Relaxed structures: amorphous SiO2/HfO2 with an oxide layer of 75% Y and 25% Ce

Each slab has the added oxide between SiO2 below and HfO2 above. Learned potentials melted, quenched and relaxed it. DFT then relaxed only its middle, for up to 12 steps.

A slab (Ce2Hf24O109Si24Y6), relaxed in r2SCAN:
165
Lattice="10.5 0 0 0 10.5 0 0 0 30" pbc="T T F"
O 5.676 0.878 5.499
O 5.989 3.707 5.631
O 4.788 8.552 5.714
O 7.83 5.786 5.906
O 5.156 6.067 6.261
Si 5.198 10.013 6.318
Si 5.959 2.256 6.381
Si 6.423 5.077 6.407
O -0.001 6.681 6.353
O 2.629 6.923 6.393
Si 4.192 7.309 6.621
O 2.158 2.069 6.775
O 1.403 4.589 6.77
Si 8.938 6.659 6.761
O 8.448 8.192 6.754
O 8.978 0.225 6.989
O 7.445 2.252 7.004
O 3.774 10.405 6.987
Si 1.363 6.176 7.093
O 10.113 2.678 7.297
O 6.44 9.789 7.339
O 4.737 2.256 7.481
Si 1.163 3.161 7.457
Si 8.029 9.513 7.547
Si 3.377 1.341 7.571
Si 8.837 1.728 7.601
O 6.666 4.734 8.001
O 4.245 7.67 8.218
O 8.926 6.031 8.271
O 1.363 6.406 8.721
O 6.693 7.176 8.842
O 1.645 3.34 9.012
Si 7.486 5.762 8.955
O 2.813 1.052 9.068
O 8.643 1.626 9.209
O 8.263 9.516 9.157
Si 5.213 7.354 9.459
Si 8.416 0.282 10.105
Si 1.168 6.964 10.237
O 1.472 8.53 10.228
Si 2.394 2.552 10.324
O 4.738 6.024 10.25
O 5.131 8.648 10.422
Y 3.153 9.718 10.374
O 7.775 5.397 10.492
O 3.314 3.826 10.798
O 7.048 0.569 10.907
O 5.891 3.398 10.919
O 10.206 6.612 10.886
O 9.61 0.054 11.156
O 9.711 4.046 11.241
Si 3.624 5.334 11.23
O 2.281 6.221 11.161
O 3.308 1.372 11.297
O 1.135 2.39 11.381
Si 9.112 5.573 11.448
Ce 7.349 2.805 11.754
O 8.129 8.448 11.93
Y 6.28 9.533 12.219
Si 0.19 3.282 12.319
Si 9.226 9.527 12.394
O 3.94 9.777 12.482
Si 3.873 0.874 12.726
O 4.134 5.461 12.789
O 5.485 1.232 12.964
O 8.611 5.569 12.964
O 0.178 9.113 12.968
O 9.658 2.454 13.247
O 1.006 4.391 13.216
O 8.318 10.4 13.468
O 6.876 3.378 13.893
O 3.28 1.491 14.088
O 1.037 6.935 14.102
Si 4.702 5.46 14.287
Si 0.792 8.515 14.345
O 6.229 6.094 14.358
Si 0.831 5.393 14.492
Hf 5.259 2.208 14.772
Hf 7.989 4.793 14.791
O 2.1 9.245 14.863
Ce 9.117 1.21 15.109
O 4.512 4.043 15.052
O 9.949 5.151 15.272
O 10.118 8.9 15.426
O 6.899 1.319 15.491
O 4.11 6.489 15.457
O 1.839 4.965 15.711
Y 2.452 0.429 16.031
O 0.621 1.612 16.013
O 8.709 3.148 16.023
O 7.968 7.513 16.088
O 4.538 1.038 16.339
Hf 6.095 6.872 16.338
O 6.988 5.048 16.58
Si 8.988 8.648 16.566
O 5.479 8.78 16.749
O 8.238 10.082 16.721
Y 0.253 3.647 16.992
Hf 6.278 0.204 17.088
Hf 3.114 5.683 17.121
O 9.758 8.356 17.94
O 4.969 6.207 18.034
O 2.366 7.242 17.965
Y 7.719 3.583 18.063
O 2.344 4.135 18.195
O 9.55 4.973 18.212
O 6.284 1.902 18.34
O 2.44 9.922 18.32
O 9.492 2.325 18.497
Y 4.313 8.572 18.722
Hf 0.892 8.319 18.963
O 6.084 9.914 18.965
O 7.513 6.336 19.805
O 3.79 1.937 19.903
Hf 9.416 5.631 20.038
Hf 5.803 0.965 20.124
Hf 2.46 3.53 20.085
O 0.384 6.93 20.116
Hf 2.445 0.383 20.152
O 1.128 1.879 20.175
Hf 5.601 5.919 20.162
Hf 9.446 2.13 20.422
O 4.551 7.401 20.448
O 7.769 1.104 20.505
O 8.2 3.845 20.48
O 4.258 4.423 20.602
O 0.909 9.577 20.553
O 4.217 9.971 20.619
O 0.583 4.242 20.659
O 2.51 0.414 22.267
O 6.01 0.417 22.268
O 9.503 0.418 22.268
O 2.511 5.663 22.266
O 6.009 5.667 22.266
O 9.502 5.668 22.267
O 2.515 3.138 22.459
O 6.015 3.14 22.464
O 9.514 3.142 22.464
O 2.515 8.388 22.46
O 6.016 8.391 22.464
O 9.513 8.392 22.464
Hf 0.765 4.254 22.751
Hf 4.264 4.255 22.751
Hf 7.763 4.258 22.753
Hf 0.765 9.504 22.751
Hf 4.266 9.505 22.752
Hf 7.763 9.508 22.755
Hf 2.515 6.918 23.849
Hf 2.515 1.669 23.851
Hf 6.014 1.67 23.854
Hf 9.513 1.671 23.853
Hf 6.015 6.918 23.853
Hf 9.513 6.921 23.852
O 0.761 0.375 24.221
O 4.265 0.375 24.223
O 7.76 0.378 24.228
O 0.761 5.625 24.219
O 4.264 5.624 24.222
O 7.76 5.628 24.226
O 0.767 2.816 24.277
O 4.263 2.817 24.278
O 7.766 2.82 24.279
O 0.767 8.066 24.277
O 4.264 8.066 24.278
O 7.766 8.069 24.28

A slab (Ce2Hf24O109Si24Y6), relaxed in r2SCAN:
165
Lattice="10.5 0 0 0 10.5 0 0 0 29" pbc="T T F"
O 1.223 1.496 5.188
O 0.797 4.043 5.181
O 8.543 4.627 5.157
O 10.306 6.548 5.178
O 5.775 4.204 5.417
O 3.434 2.932 5.472
O 0.224 9.252 5.516
Si 10.056 5 5.661
Si 1.808 2.898 5.796
Si 1.114 0.074 5.969
Si 7.151 4.893 5.981
O 6.842 6.506 6.013
O 2.092 7.518 6.009
O 2.669 10.062 6.022
Si 0.482 7.724 6.061
O 4.549 8.046 6.319
Si 4.738 3.371 6.375
Si 3.081 8.616 6.656
Si 5.918 7.465 6.95
O 5.706 2.26 7.145
O 0.391 0.531 7.337
O 10.038 4.964 7.292
O 1.788 3.089 7.434
O 7.397 4.171 7.427
O 6.677 8.809 7.431
O 8.363 1.619 7.522
O 4.088 4.281 7.571
O 0.072 7.45 7.636
Si 7.131 2.637 7.912
Si 9.507 0.617 8.145
O 5.611 6.534 8.242
O 2.691 8.867 8.222
O 8.942 9.605 8.249
Si 2.647 4.184 8.306
O 1.87 5.605 8.296
Si 0.286 5.98 8.317
Si 7.537 9.067 8.777
O 7.041 2.668 9.523
O 9.849 1.138 9.614
Si 6.46 6.448 9.603
O 7.513 7.687 9.617
O 6.841 10.169 9.743
O 2.499 3.75 9.852
O 7.424 5.215 9.9
O 10.42 5.956 9.882
Si 2.831 8.858 9.877
O 4.403 9.253 10.252
Si 7.67 3.764 10.529
O 2.104 7.507 10.465
O 5.288 6.526 10.752
O 2.109 10.024 10.817
Si 5.763 9.912 10.915
Si 0.564 7.043 11.004
O 9.101 3.471 11.136
O 10.139 8.331 11.102
Y 0.84 3.68 11.26
Y 10.238 10.425 11.27
O 6.639 3.699 11.848
O 1.483 1.667 11.892
O 6.232 8.679 11.946
O 5.856 0.603 11.971
Si 5.625 7.178 12.181
Si 2.203 0.3 12.317
O 0.569 6.039 12.288
O 6.902 6.321 12.727
O 9.185 0.724 12.97
Y 7.415 1.824 13.077
Si 6.725 4.775 13.088
O 3.549 0.161 13.2
O 4.512 7.405 13.335
O 1.139 10.079 13.328
O 0.621 3.786 13.531
O 5.178 4.671 13.668
O 7.973 4.338 13.949
Y 5.316 9.55 13.925
Y 9.892 5.566 14.192
O 3.074 3.063 14.379
O 7.127 10.466 14.503
O 5.679 2.298 14.626
Si 4.609 3.487 14.651
O 9.238 7.654 14.75
Si 1.456 3.268 14.785
Ce 9.728 0.235 15.006
Y 2.56 0.194 15.255
O 1.042 1.798 15.29
O 8.409 1.874 15.519
O 6.224 7.66 15.488
Ce 4.351 6.638 15.605
O 4.767 0.078 15.875
O 1.214 4.478 15.873
O 4.622 4.332 16.012
O 3.622 8.426 16.045
Hf 6.64 1.085 16.091
O 0.854 9.61 16.059
Hf 8.054 7.547 16.213
O 8.709 5.675 16.556
O 8.331 9.661 16.803
O 6.421 2.864 17.537
O 2.795 0.443 17.634
O 3.177 5.737 17.595
O 6.248 5.549 17.669
O 10.136 0.842 17.773
O 2.984 3.101 17.766
Hf 4.374 9.634 17.816
O 6.201 0.183 17.881
Hf 8.063 4.29 17.948
O 9.971 3.673 18.022
Hf 1.387 4.338 17.986
Hf 0.946 9.771 18.044
Hf 4.708 4.145 18.057
O 7.539 8.052 18.445
Si 8.504 9.386 18.451
O 4.858 7.836 18.649
O 2.474 8.57 18.624
O 9.941 8.678 18.652
Hf 6.409 1.544 19.329
Hf 2.915 1.654 19.32
Hf 10.037 1.96 19.341
Hf 6.416 6.685 19.327
Hf 3.024 6.832 19.303
O 8.1 2.639 19.415
O 4.752 2.715 19.538
O 1.412 5.621 19.54
O 1.305 2.924 19.552
O 7.957 5.349 19.64
O 8.133 10.478 19.632
O 4.511 0.143 19.711
O 1.209 0.376 19.802
O 4.669 5.46 19.766
O 2.919 1.371 21.405
O 6.424 1.372 21.405
O 9.912 1.375 21.41
O 2.928 6.626 21.41
O 6.423 6.624 21.414
O 9.922 6.627 21.419
O 2.923 4.098 21.596
O 6.422 4.097 21.605
O 9.92 4.101 21.608
O 2.919 9.346 21.604
O 6.422 9.344 21.606
O 9.918 9.346 21.611
Hf 1.173 5.217 21.894
Hf 4.673 5.215 21.893
Hf 8.17 5.216 21.9
Hf 1.169 10.463 21.893
Hf 4.671 10.46 21.887
Hf 8.168 10.464 21.894
Hf 2.921 2.628 22.987
Hf 6.419 2.624 22.991
Hf 9.919 2.628 22.994
Hf 2.921 7.877 22.997
Hf 6.42 7.877 23.001
Hf 9.92 7.88 23.004
O 1.168 1.336 23.361
O 4.671 1.332 23.357
O 8.166 1.333 23.367
O 1.174 3.777 23.416
O 4.668 3.774 23.417
O 8.168 3.775 23.424
O 1.179 6.585 23.369
O 4.671 6.582 23.37
O 8.169 6.584 23.376
O 1.17 9.028 23.424
O 4.67 9.026 23.42
O 8.168 9.027 23.428

A slab (Ce2Hf24O109Si24Y6), relaxed in r2SCAN:
165
Lattice="10.5 0 0 0 10.5 0 0 0 29" pbc="T T F"
O 4.267 8.167 5.106
O 4.216 2.88 5.234
O 5.078 5.465 5.159
O 3.462 0.288 5.348
O 9.48 2.924 5.546
O 1.594 2.156 5.628
O 6.843 3.628 5.598
O 1.657 8.867 5.745
Si 5.203 6.975 5.785
Si 3.172 1.799 5.905
Si 5.261 3.991 5.859
O 6.788 7.422 5.887
Si 3.259 9.254 5.856
O 10.28 0.239 5.981
O 8.656 5.58 6.068
O 9.494 8.159 6.117
Si 0.085 1.847 6.177
Si 8.335 3.964 6.173
Si 8.275 7.118 6.549
Si 0.212 9.227 6.468
O 4.516 6.729 7.224
O 3.715 9.208 7.426
O 3.427 1.845 7.516
O 4.916 3.97 7.471
O 0.013 2.103 7.779
O 8.313 3.641 7.753
O 0.502 9.185 8.086
O 8.092 7.309 8.169
Si 3.869 7.798 8.224
Si 4.4 2.756 8.444
Si 9.313 2.744 8.647
O 2.362 7.375 8.652
O 5.733 1.923 8.839
Si 1.078 8.162 9.181
O 8.345 1.754 9.506
O 10.374 7.134 9.526
O 10.109 3.848 9.591
Si 8.755 7.189 9.606
O 4.761 7.844 9.575
O 3.551 3.264 9.716
Si 6.819 2.088 10.055
O 8.293 8.589 10.285
O 8.263 5.85 10.364
O 1.584 9.017 10.437
O 6.853 3.655 10.529
Si 0.1 4.184 11.102
Si 4.895 8.023 11.181
Si 3.039 3.438 11.263
Si 7.847 4.629 11.317
O 6.518 1.244 11.386
O 1.366 3.218 11.377
O 5.146 9.597 11.418
O 3.255 4.991 11.644
O 0.381 5.669 11.705
O 6.168 7.232 11.834
Si 8.736 8.995 11.775
O 10.051 9.963 11.764
O 9.185 3.784 11.905
Si 1.123 9.394 11.925
O 3.609 7.493 12.008
O 3.743 2.44 12.247
Si 6.165 10.463 12.338
O 9.127 7.608 12.498
O 1.884 0.109 12.562
O 7.602 9.751 12.589
O 7.309 5.145 12.751
Si 3.45 6.071 12.839
O 1.039 8.048 12.839
Si 0.033 6.767 12.875
Si 6.332 6.402 13.257
Ce 10.367 1.49 13.466
O 4.876 5.802 13.589
O 5.494 0.119 13.787
Y 3.528 1.062 13.823
O 2.355 6.087 13.989
O 8.464 2.081 14.267
O 9.998 6.193 14.269
O 0.317 3.381 14.381
Y 8.746 4.289 14.502
O 6.955 7.186 14.486
O 9.839 10.234 14.727
O 1.569 1.265 14.769
Y 8.916 8.074 15.273
O 6.934 4.662 15.39
O 3.027 9.528 15.531
O 3.739 2.294 15.673
O 7.435 9.548 15.82
Hf 8.224 0.856 15.945
Y 2.218 7.084 15.974
Hf 1.179 10.252 16.026
O 0.52 8.369 16.135
Ce 1.645 3.116 16.244
Y 5.286 9.729 16.159
O 6.313 1.441 16.265
O 10.176 1.476 16.558
O 0.925 5.329 16.666
Hf 6.47 5.897 16.778
O 4.95 7.336 16.865
O 8.152 6.959 17.12
Hf 4.96 2.428 17.364
O 1.876 0.929 17.585
O 3.306 3.863 17.592
O 8.663 4.087 17.737
O 5.972 4.14 17.794
O 4.516 0.406 17.944
O 8.31 0.511 17.963
O 2.656 7.539 18.125
Hf 10.211 5.286 18.282
O 0.783 3.38 18.551
Y 10.26 1.237 18.74
O 10.108 7.406 18.661
Hf 4.644 7.455 18.939
O 6.305 8.916 18.913
O 6.37 6.315 18.956
Hf 2.928 0.364 19.224
O 6.239 2.086 19.204
Hf 8.053 7.548 19.186
Hf 7.427 3.826 19.278
Hf 7.076 0.243 19.447
Hf 2.513 4.187 19.397
O 1.099 9.826 19.361
Hf 1.331 7.811 19.56
O 1.151 5.69 19.672
O 3.348 2.271 19.824
O 8.77 2.317 19.919
O 8.717 5.626 19.858
O 3.806 5.785 19.86
O 3.715 9.102 19.902
O 8.677 9.37 19.932
O 2.323 0.518 21.498
O 7.572 0.515 21.499
O 2.323 4.016 21.5
O 7.57 4.017 21.5
O 2.322 7.517 21.497
O 7.573 7.513 21.497
O 4.85 0.517 21.699
O 10.103 0.514 21.698
O 4.85 4.02 21.698
O 10.1 4.012 21.699
O 4.851 7.518 21.696
O 10.101 7.515 21.696
Hf 3.74 2.268 21.983
Hf 8.989 2.263 21.984
Hf 3.739 5.769 21.983
Hf 8.99 5.764 21.983
Hf 3.74 9.266 21.983
Hf 8.991 9.265 21.983
Hf 1.079 0.513 23.086
Hf 6.325 0.516 23.085
Hf 1.076 4.012 23.086
Hf 6.325 4.017 23.087
Hf 1.075 7.513 23.084
Hf 6.328 7.515 23.085
O 2.374 2.264 23.456
O 5.18 2.269 23.511
O 7.62 2.265 23.455
O 10.433 2.262 23.511
O 2.374 5.767 23.457
O 5.183 5.769 23.51
O 7.624 5.768 23.457
O 10.433 5.763 23.508
O 2.374 9.265 23.456
O 5.182 9.266 23.51
O 7.623 9.268 23.455
O 10.433 9.263 23.51

A slab (Ce2Hf24O109Si24Y6), relaxed in r2SCAN:
165
Lattice="10.5 0 0 0 10.5 0 0 0 29" pbc="T T F"
O 6.141 0.869 5.052
O 5.346 5.989 5.231
O 4.824 8.987 5.173
O 8.602 1.873 5.339
O 6.362 3.542 5.279
O 3.577 0.885 5.673
Si 7.016 2.098 5.679
Si 4.957 0.007 5.78
O 0.947 1.643 5.813
O 10.083 3.88 5.802
Si 5.143 7.518 5.84
O 1.465 5.712 5.907
O 9.335 6.486 5.863
Si 9.977 2.309 6.148
Si 5.979 4.816 6.209
O 6.708 7.78 6.321
Si 10.425 5.354 6.359
Si 2.174 0.802 6.493
O 1.809 9.721 6.465
Si 7.979 6.825 6.739
O 3.753 7.246 6.704
O 7.331 5.355 6.928
Si 2.366 6.455 7.058
O 6.782 2.084 7.292
O 5.356 10.391 7.378
O 5.014 4.557 7.489
O 1.222 7.476 7.603
O 9.706 1.882 7.695
Si 1.21 9.049 7.813
O 10.347 5.186 7.974
Si 6.513 0.741 8.149
O 2.41 1.189 8.089
O 8.545 7.534 8.059
O 10.334 9.829 8.088
O 2.702 5.34 8.185
O 7.905 10.429 8.168
Si 9.359 0.531 8.529
Si 4.13 4.897 8.806
O 2.17 9.367 9.117
Si 2.467 0.415 9.486
Si 10.029 5.089 9.547
O 6.117 1.401 9.59
O 4.202 3.431 9.598
Si 8.25 7.294 9.616
O 4.735 6.025 9.768
O 8.511 5.669 9.851
O 9.23 0.987 10.07
O 9.994 3.569 10.084
O 3.837 0.753 10.218
O 6.78 7.577 10.198
Si 4.792 2.076 10.311
O 9.413 8.18 10.311
O 1.343 1.091 10.413
O 0.436 6.03 10.527
Si 9.405 2.316 10.96
Si 5.637 6.658 10.96
Si 10.335 7.325 11.378
O 8.036 2.769 11.676
Si 1.509 1.872 11.829
O 4.694 7.698 11.799
O 5.051 2.276 11.908
O 2.407 3.165 12.007
O 6.301 5.618 11.995
O 0.881 8.223 12.136
O 10.446 2.121 12.195
O 9.118 6.804 12.353
Y 8.246 4.814 12.54
O 6.119 9.798 12.714
O 2.273 0.858 12.855
Y 6.822 1.381 12.981
Si 5.136 8.572 13.11
O 8.778 10.43 13.111
Hf 3.606 2.499 13.594
Y 1.598 9.501 13.64
Y 8.174 8.356 13.677
O 3.781 8.87 13.972
O 6.109 7.595 14.072
O 3.706 4.353 14.231
O 7.191 4.267 14.3
Si 9.092 0.452 14.633
O 5.395 1.94 14.564
O 9.772 4.649 14.739
Ce 5.383 5.418 14.705
O 9.969 7.468 14.721
O 8.274 1.83 14.793
O 0.161 0.426 15.044
O 2.953 1.721 15.359
Si 10.126 6.017 15.453
O 8.424 9.703 15.48
O 1.847 9.079 15.768
Hf 3.685 8.553 16.1
Ce 8.056 3.605 16.228
O 0.988 6.14 16.346
O 4.431 6.697 16.276
Hf 4.78 1.521 16.466
O 8.852 6.034 16.496
Y 10.265 8.995 16.466
O 4.749 10.09 16.593
O 6.122 4.815 16.671
Y 1.317 1.509 16.971
O 10.095 2.794 17.408
O 6.475 2.188 17.49
O 3.402 2.199 17.821
O 2.978 7.967 17.955
O 0.213 10.429 17.968
O 6.818 7.177 18.133
Hf 5.067 6.029 18.22
Hf 1.529 6.385 18.308
O 10.219 7.735 18.254
Hf 8.694 6.222 18.507
O 3.058 5.128 18.558
O 8.096 4.29 18.674
O 0.008 5.22 19.028
O 5.335 4.373 19.292
Hf 6.7 2.856 19.442
Hf 10.078 3.261 19.373
O 5.125 9.735 19.408
Hf 3.438 3.275 19.496
O 8.443 9.698 19.504
Hf 6.781 8.657 19.624
O 1.462 2.59 19.72
Hf 3.333 8.928 19.714
Hf 10.455 9.254 19.668
O 1.778 10.091 19.942
O 8.523 2.108 20.043
O 4.908 7.18 19.965
O 4.96 2.016 20.085
O 1.551 7.434 20.058
O 8.364 7.15 20.167
O 3.24 3.231 21.697
O 6.748 3.228 21.696
O 10.246 3.229 21.699
O 3.24 8.481 21.694
O 6.748 8.479 21.691
O 10.245 8.478 21.694
O 3.248 0.706 21.888
O 6.749 0.704 21.89
O 10.249 0.702 21.889
O 3.248 5.955 21.889
O 6.75 5.952 21.884
O 10.251 5.951 21.89
Hf 1.498 1.823 22.181
Hf 4.999 1.821 22.18
Hf 8.5 1.82 22.181
Hf 1.498 7.072 22.18
Hf 5 7.07 22.175
Hf 8.5 7.069 22.177
Hf 3.248 4.488 23.28
Hf 6.75 4.487 23.276
Hf 10.249 4.485 23.283
Hf 3.247 9.737 23.278
Hf 6.749 9.733 23.277
Hf 10.248 9.734 23.279
O 4.997 3.196 23.648
O 1.496 8.445 23.649
O 4.998 8.444 23.643
O 8.498 8.442 23.646
O 1.499 0.387 23.708
O 4.998 0.385 23.707
O 8.499 0.383 23.708
O 1.497 3.195 23.653
O 8.499 3.193 23.652
O 1.501 5.638 23.71
O 5.001 5.636 23.704
O 8.497 5.636 23.706

A slab (Ce2Hf24O109Si24Y6), relaxed in r2SCAN:
165
Lattice="10.5 0 0 0 10.5 0 0 0 29" pbc="T T F"
O 1.266 4.502 5.054
O 9.204 5.132 5.231
O 0.423 7.21 5.163
O 2.024 1.841 5.38
O 6.231 4.824 5.419
O 1.295 9.807 5.447
O 7.524 7.031 5.488
Si 0.225 5.643 5.619
O 9.134 9.117 5.602
O 6.347 9.361 5.569
O 3.734 3.728 5.763
Si 7.704 5.474 5.825
Si 2.143 3.384 5.883
Si 0.193 8.676 5.887
Si 7.675 8.526 6.049
O 3.873 10.435 5.971
Si 2.305 0.413 6.113
Si 4.957 4.532 6.447
Si 5.14 9.681 6.644
O 4.251 5.845 7.086
O 0.579 5.734 7.212
O 1.551 3.405 7.425
O 7.866 5.01 7.374
O 4.654 8.32 7.383
O 0.396 8.59 7.479
O 2.048 0.667 7.697
O 5.615 3.677 7.664
O 7.579 8.41 7.675
O 5.914 10.472 7.846
O 7.849 2.363 8.113
Si 7.139 3.821 8.193
Si 4.088 7.032 8.173
Si 1.022 4.642 8.337
O 2.556 7.418 8.524
O 10.224 1.231 8.676
Si 7.001 9.549 8.669
Si 1.189 8.236 8.827
Si 1.179 0.653 9.04
Si 8.72 1.501 9.205
O 8.094 0.025 9.296
O 10.236 4.691 9.373
O 2.216 4.86 9.455
O 4.928 6.662 9.492
O 0.152 7.327 9.604
O 7.018 4.264 9.726
O 1.292 9.617 9.674
O 6.445 8.733 9.969
O 1.815 1.561 10.178
O 4.081 2.732 10.268
Si 10.257 6 10.379
O 3.873 10.437 10.574
O 8.828 2.114 10.712
Si 5.641 7.547 10.672
Si 3.347 1.412 10.759
Si 2.158 4.915 11.107
O 8.896 6.33 11.086
Ce 5.426 4.072 11.165
O 0.901 5.851 11.513
O 6.487 6.402 11.506
O 6.356 2.213 11.712
O 3.521 5.528 11.664
O 4.585 7.982 11.803
O 1.845 3.562 11.897
Si 7.895 2.525 11.969
Si 7.894 5.832 12.209
O 7.933 4.163 12.293
Y 2.843 9.469 12.26
O 3.076 1.387 12.46
Si 1.992 2.483 13.071
O 8.319 1.709 13.344
O 5.386 4.774 13.294
O 0.637 1.775 13.41
Hf 4.264 6.526 13.399
O 1.063 9.26 13.637
O 8.03 6.337 13.691
O 3.39 8.261 13.921
O 2.639 3.197 14.403
O 2.471 5.896 14.45
Y 10.3 0.277 14.575
Si 7.744 2.019 14.866
Y 6.849 4.993 14.929
O 6.265 2.615 14.987
O 5.273 6.576 15.162
Hf 1.822 7.995 15.217
Si 2.403 4.517 15.329
O 8.643 3.337 15.355
O 8.163 0.725 15.733
O 0.578 9.405 16.211
O 0.49 1.562 16.31
O 1.137 4.35 16.327
O 3.665 4.536 16.344
O 0.542 6.801 16.322
O 3.268 7.94 16.534
Y 4.81 2.608 16.625
O 4.729 0.452 16.73
Hf 10 3.233 16.8
Hf 4.407 6.402 16.992
O 6.237 4.733 17.068
O 8.055 7.208 17.187
Hf 9.778 8.108 17.22
O 9.335 4.988 17.73
Y 7.524 0.451 18.007
Ce 0.812 0.407 18.163
O 2.751 1.622 18.184
O 9.205 2.026 18.207
Hf 0.788 5.626 18.243
O 9.374 9.838 18.211
O 6.004 2.004 18.316
Hf 7.478 5.661 18.355
O 2.75 6.205 18.401
O 5.715 6.933 18.388
Hf 4.202 0.131 18.555
O 0.402 7.657 18.742
O 2.594 9.431 18.941
O 0.619 3.668 18.978
O 5.984 9.649 19.021
O 4.427 3.9 19.651
O 7.686 3.931 19.693
Hf 2.311 7.586 19.845
Y 2.552 2.918 19.993
Hf 9.353 2.741 20.076
Hf 5.965 2.83 20.109
Hf 6.022 7.953 20.069
O 0.603 1.356 20.25
O 7.556 6.648 20.204
O 4.334 1.239 20.337
O 7.794 1.357 20.315
O 1.01 6.021 20.31
O 4.202 7.322 20.457
O 2.485 4.564 21.9
O 5.989 4.556 21.903
O 9.485 4.559 21.9
O 2.48 9.81 21.9
O 5.986 9.807 21.905
O 9.477 9.81 21.903
O 2.485 1.834 22.102
O 5.986 1.831 22.108
O 9.483 1.835 22.104
O 2.483 7.087 22.086
O 5.982 7.08 22.093
O 9.48 7.084 22.09
Hf 0.732 0.72 22.389
Hf 4.233 0.72 22.396
Hf 7.734 0.717 22.397
Hf 0.732 5.969 22.378
Hf 4.231 5.967 22.384
Hf 7.732 5.965 22.384
Hf 2.486 3.306 23.486
Hf 5.987 3.302 23.49
Hf 9.487 3.305 23.488
Hf 5.983 8.548 23.484
Hf 9.481 8.549 23.482
Hf 2.481 8.55 23.479
O 0.736 2.154 23.917
O 4.235 2.154 23.922
O 7.737 2.152 23.925
O 0.734 4.595 23.851
O 4.232 4.593 23.855
O 7.737 4.593 23.858
O 0.733 7.399 23.906
O 4.23 7.398 23.91
O 7.732 7.396 23.91
O 0.728 9.839 23.854
O 4.228 9.838 23.858
O 7.731 9.837 23.863

A slab (Ce2Hf24O109Si24Y6), relaxed in r2SCAN:
165
Lattice="10.5 0 0 0 10.5 0 0 0 29" pbc="T T F"
O 4.432 2.27 5.127
O 1.666 3.479 5.244
O 6.175 0.134 5.412
O 7.003 2.709 5.545
O 9.395 3.806 5.471
O 8.606 9.774 5.796
Si 5.783 1.675 5.854
Si 3.135 2.977 5.86
O 7.207 5.324 6.087
O 6.801 7.912 6.069
O 0.163 8.031 6.119
Si 0.353 3.848 6.195
Si 7.929 3.869 6.197
Si 7.053 9.508 6.238
O 0.58 0.2 6.352
O 3.737 4.37 6.425
Si 10.016 9.482 6.535
O 2.503 6.864 6.571
O 0.433 5.36 6.812
O 2.725 1.775 6.865
Si 6.63 6.561 6.974
Si 0.928 6.899 7.025
Si 3.577 5.791 7.171
O 0.365 2.667 7.342
O 5.041 6.431 7.262
Si 1.262 1.297 7.355
O 5.627 1.62 7.488
O 8.175 3.65 7.784
O 6.676 9.743 7.811
O 9.646 9.429 8.103
O 7.392 6.573 8.418
Si 6.426 0.661 8.546
O 2.892 5.455 8.602
O 0.65 7.372 8.58
O 1.536 0.612 8.784
O 7.923 1.244 8.809
Si 7.966 2.877 9.183
Si 10.167 8.441 9.276
O 5.441 0.45 9.797
O 9.264 3.35 10.03
Si 7.533 7.02 9.956
O 6.663 3.198 10.05
O 9.017 7.645 10.125
Si 3.187 5.782 10.172
O 6.352 8.099 10.234
Si 1.117 0.322 10.314
O 3.784 7.336 10.425
O 0.482 9.316 10.358
O 1.661 5.76 10.698
O 0.431 1.645 10.92
O 4.215 4.787 10.879
O 7.278 5.939 11.212
Si 5.042 7.989 11.162
O 2.309 0.074 11.354
Si 5.342 0.478 11.383
Si 9.982 2.867 11.376
O 8.919 10.123 11.542
O 4.9 9.476 11.832
Y 5.715 3.727 11.877
O 4.224 1.481 12.002
O 6.677 1.081 12.056
O 0.178 4.122 12.105
Si 1.091 5.472 12.167
Si 8.247 0.74 12.418
O 8.9 2.246 12.428
O 5.41 7.219 12.579
Si 2.876 0.769 12.7
Si 6.928 6.5 12.764
O 0.401 6.808 12.775
Y 9.706 8.64 12.973
O 2.409 5.237 13.097
O 7.918 7.608 13.234
O 2.017 1.846 13.538
O 6.598 5.234 13.698
O 3.08 10.055 13.755
O 8.381 0.108 13.911
O 5.037 3.034 13.986
Y 4.991 8.843 14.454
O 5.633 0.317 14.61
Ce 2.731 3.721 14.685
Ce 1.75 6.81 14.903
Si 5.3 1.825 15.049
O 0.349 8.716 15.05
O 0.82 5.127 15.162
O 3.943 5.439 15.229
Y 1.733 0.021 15.543
O 6.375 7.46 15.621
O 10.259 1.198 15.722
O 3.285 8.281 15.679
Hf 8.348 0.743 15.785
O 3.827 1.915 15.819
O 6.748 2.181 15.794
Hf 5.922 5.509 15.777
O 2.034 3.797 16.895
O 7.482 4.689 16.885
O 8.296 9.687 17.006
Y 0.109 2.741 17.387
O 5.036 4.081 17.4
O 1.674 6.77 17.397
O 1.833 1.356 17.502
Y 10.297 8.227 17.464
O 5.082 9.304 17.477
O 1.729 9.374 17.467
O 8.521 1.847 17.594
O 5.096 6.683 17.558
O 8.51 7.033 17.582
Hf 6.773 8.111 17.715
Hf 3.377 8.142 17.801
O 5.211 1.587 17.851
Hf 3.448 2.716 17.87
Hf 6.769 2.965 17.874
O 10.24 4.514 18.623
Hf 1.509 5.562 19.009
Hf 8.535 5.637 19.007
Hf 5.149 0.114 19.144
Hf 1.589 0.172 19.119
Hf 8.602 0.376 19.109
Hf 5.014 5.418 19.121
O 10.228 9.671 19.068
O 3.219 4.329 19.213
O 6.959 9.595 19.199
O 3.37 9.549 19.336
O 6.86 4.366 19.369
O 10.419 1.655 19.471
O 3.325 6.86 19.486
O 6.771 6.925 19.483
O 10.373 6.861 19.517
O 3.299 1.587 19.581
O 6.94 1.654 19.594
O 1.598 0.49 21.184
O 5.099 0.494 21.183
O 8.606 0.49 21.184
O 1.597 5.74 21.185
O 5.096 5.743 21.183
O 8.605 5.742 21.184
O 1.597 3.019 21.38
O 5.094 3.022 21.377
O 8.595 3.019 21.382
O 1.594 8.268 21.383
O 5.094 8.27 21.38
O 8.591 8.268 21.382
Hf 3.345 1.907 21.667
Hf 6.844 1.909 21.668
Hf 10.346 1.905 21.667
Hf 3.343 7.158 21.669
Hf 6.842 7.157 21.67
Hf 10.343 7.156 21.67
Hf 1.597 4.492 22.769
Hf 5.095 4.493 22.767
Hf 8.598 4.492 22.768
Hf 1.595 9.743 22.769
Hf 5.095 9.743 22.769
Hf 8.595 9.742 22.769
O 3.344 0.538 23.14
O 6.847 0.537 23.138
O 10.347 0.536 23.142
O 3.345 5.788 23.142
O 6.846 5.786 23.139
O 10.347 5.787 23.144
O 3.347 3.346 23.193
O 6.843 3.347 23.193
O 10.346 3.346 23.191
O 3.345 8.598 23.194
O 6.841 8.596 23.197
O 10.342 8.596 23.194
